Relaxed surfaces of V3Cu4 (I4/mmm)

Miller indices refer to the conventional cell with roughly a = 3.0 Å, c = 19.8 Å. A slab's termination, or an adsorbate's site, needn't be the most stable one. Unless it was free, the lattice is the bulk crystal's, which may come from another functional.

A (001) slab (8 Cu and 6 V atoms), relaxed in RPBE:
14
Lattice="4.3249 0 0 0 4.3246 0 0 0 22.9892" pbc="T T F"
Cu 0 0 7.36
Cu 2.162 2.162 7.36
Cu 2.162 0 8.613
Cu 0 2.162 8.613
V 0 0 10.112
V 2.162 2.162 10.112
V 2.162 0 11.495
V 0 2.162 11.495
V 0 0 12.877
V 2.162 2.162 12.877
Cu 2.162 0 14.376
Cu 0 2.162 14.376
Cu 0 0 15.629
Cu 2.162 2.162 15.629

A (001) slab with O added as an adsorbate (16 Cu, 1 O and 12 V atoms), relaxed in RPBE with the first 16 atoms held:
29
Lattice="4.3249 4.3246 0 -4.3249 4.3246 0 0 0 22.9892" pbc="T T F"
Cu 0 0 6.11
Cu -2.162 2.162 6.11
Cu 2.162 2.162 6.11
Cu 0 4.325 6.11
Cu 0 2.162 7.363
Cu -2.162 4.325 7.363
Cu 2.162 4.325 7.363
Cu 0 6.487 7.363
V 0 0 8.862
V -2.162 2.162 8.862
V 2.162 2.162 8.862
V 0 4.325 8.862
V 0 2.162 10.245
V -2.162 4.325 10.245
V 2.162 4.325 10.245
V 0 6.487 10.245
V 2.169 2.169 11.589
V 4.319 4.318 11.589
V 0.043 4.368 11.639
V 2.119 6.443 11.639
Cu -0.004 2.167 13.031
Cu -2.158 4.32 13.031
Cu 2.172 4.315 13.245
Cu -0.01 6.497 13.245
Cu -2.058 2.267 14.383
Cu -0.105 4.22 14.383
Cu 0.228 0.228 14.517
Cu 1.934 1.934 14.517
O 3.244 3.243 14.75

A (001) slab with O added as an adsorbate (16 Cu, 1 O and 12 V atoms), relaxed in RPBE with the first 16 atoms held:
29
Lattice="4.3249 4.3246 0 -4.3249 4.3246 0 0 0 22.9892" pbc="T T F"
Cu 0 0 6.11
Cu -2.162 2.162 6.11
Cu 2.162 2.162 6.11
Cu 0 4.325 6.11
Cu 0 2.162 7.363
Cu -2.162 4.325 7.363
Cu 2.162 4.325 7.363
Cu 0 6.487 7.363
V 0 0 8.862
V -2.162 2.162 8.862
V 2.162 2.162 8.862
V 0 4.325 8.862
V 0 2.162 10.245
V -2.162 4.325 10.245
V 2.162 4.325 10.245
V 0 6.487 10.245
V 0 4.375 11.622
V -2.112 6.487 11.622
V 2.112 6.487 11.622
V 0 8.598 11.622
Cu 0 2.162 12.986
Cu -2.162 4.325 13.124
Cu 2.162 4.325 13.124
Cu 0 6.487 13.298
Cu 0 0.098 14.453
Cu -2.065 2.162 14.453
Cu 2.065 2.162 14.453
Cu 0 4.227 14.453
O 0 2.162 15.04

A (001) slab (16 Cu and 12 V atoms), relaxed in RPBE with the first 16 atoms held:
28
Lattice="4.3249 4.3246 0 -4.3249 4.3246 0 0 0 22.9892" pbc="T T F"
Cu 0 0 6.11
Cu -2.162 2.162 6.11
Cu 2.162 2.162 6.11
Cu 0 4.325 6.11
Cu 0 2.162 7.363
Cu -2.162 4.325 7.363
Cu 2.162 4.325 7.363
Cu 0 6.487 7.363
V 0 0 8.862
V -2.162 2.162 8.862
V 2.162 2.162 8.862
V 0 4.325 8.862
V 0 2.162 10.245
V -2.162 4.325 10.245
V 2.162 4.325 10.245
V 0 6.487 10.245
V 0.024 0.024 11.627
V 2.139 2.139 11.627
V 0.024 4.348 11.626
V 2.139 6.463 11.626
Cu -0.067 2.229 13.133
Cu -2.096 4.258 13.133
Cu 2.229 4.258 13.134
Cu -0.066 6.553 13.134
Cu 0.084 0.084 14.376
Cu 2.078 2.078 14.376
Cu 0.082 4.407 14.375
Cu 2.08 6.405 14.375

A (001) slab with CO added as an adsorbate (1 C, 16 Cu, 1 O and 12 V atoms), relaxed in RPBE with the first 16 atoms held:
30
Lattice="4.3249 4.3246 0 -4.3249 4.3246 0 0 0 22.9892" pbc="T T F"
Cu 0 0 6.11
Cu -2.162 2.162 6.11
Cu 2.162 2.162 6.11
Cu 0 4.325 6.11
Cu 0 2.162 7.363
Cu -2.162 4.325 7.363
Cu 2.162 4.325 7.363
Cu 0 6.487 7.363
V 0 0 8.862
V -2.162 2.162 8.862
V 2.162 2.162 8.862
V 0 4.325 8.862
V 0 2.162 10.245
V -2.162 4.325 10.245
V 2.162 4.325 10.245
V 0 6.487 10.245
V -2.129 2.162 11.638
V -0.03 4.324 11.627
V 4.287 4.324 11.644
V -2.129 6.487 11.638
Cu 0.082 2.114 13.123
Cu -2.292 4.325 13.121
Cu 2.128 4.325 13.126
Cu 0.082 6.533 13.123
Cu -0.107 4.323 14.322
Cu -2.057 2.175 14.36
Cu -2.058 6.475 14.36
Cu 4.231 4.323 14.565
C 4.233 4.32 16.423
O 4.219 4.316 17.577

A (001) slab with CO added as an adsorbate (1 C, 16 Cu, 1 O and 12 V atoms), relaxed in RPBE with the first 16 atoms held:
30
Lattice="4.3249 4.3246 0 -4.3249 4.3246 0 0 0 22.9892" pbc="T T F"
Cu 0 0 6.11
Cu -2.162 2.162 6.11
Cu 2.162 2.162 6.11
Cu 0 4.325 6.11
Cu 0 2.162 7.363
Cu -2.162 4.325 7.363
Cu 2.162 4.325 7.363
Cu 0 6.487 7.363
V 0 0 8.862
V -2.162 2.162 8.862
V 2.162 2.162 8.862
V 0 4.325 8.862
V 0 2.162 10.245
V -2.162 4.325 10.245
V 2.162 4.325 10.245
V 0 6.487 10.245
V -2.119 2.206 11.631
V 2.197 2.197 11.622
V -0.043 4.281 11.631
V 4.29 4.29 11.622
Cu 2.07 4.417 13.092
Cu 0.093 6.394 13.092
Cu 0.129 2.034 13.173
Cu -2.291 4.453 13.173
Cu -2.051 2.274 14.345
Cu -0.112 4.213 14.345
Cu 2.308 2.308 14.491
Cu 4.179 4.179 14.491
C 3.244 3.243 16.014
O 3.244 3.243 17.182

A (001) slab (16 Cu and 12 V atoms), relaxed in RPBE with the first 16 atoms held:
28
Lattice="4.3249 4.3246 0 -4.3249 4.3246 0 0 0 22.9892" pbc="T T F"
Cu 0 0 6.11
Cu -2.162 2.162 6.11
Cu 2.162 2.162 6.11
Cu 0 4.325 6.11
Cu 0 2.162 7.363
Cu -2.162 4.325 7.363
Cu 2.162 4.325 7.363
Cu 0 6.487 7.363
V 0 0 8.862
V -2.162 2.162 8.862
V 2.162 2.162 8.862
V 0 4.325 8.862
V 0 2.162 10.245
V -2.162 4.325 10.245
V 2.162 4.325 10.245
V 0 6.487 10.245
V -2.116 2.162 11.628
V -0.046 4.324 11.629
V 4.278 4.324 11.628
V -2.116 6.487 11.628
Cu 0.123 2.159 13.134
Cu -2.288 4.325 13.134
Cu 2.041 4.325 13.134
Cu 0.123 6.488 13.134
Cu -2.011 2.163 14.375
Cu -0.152 4.323 14.371
Cu 4.173 4.323 14.382
Cu -2.011 6.487 14.375
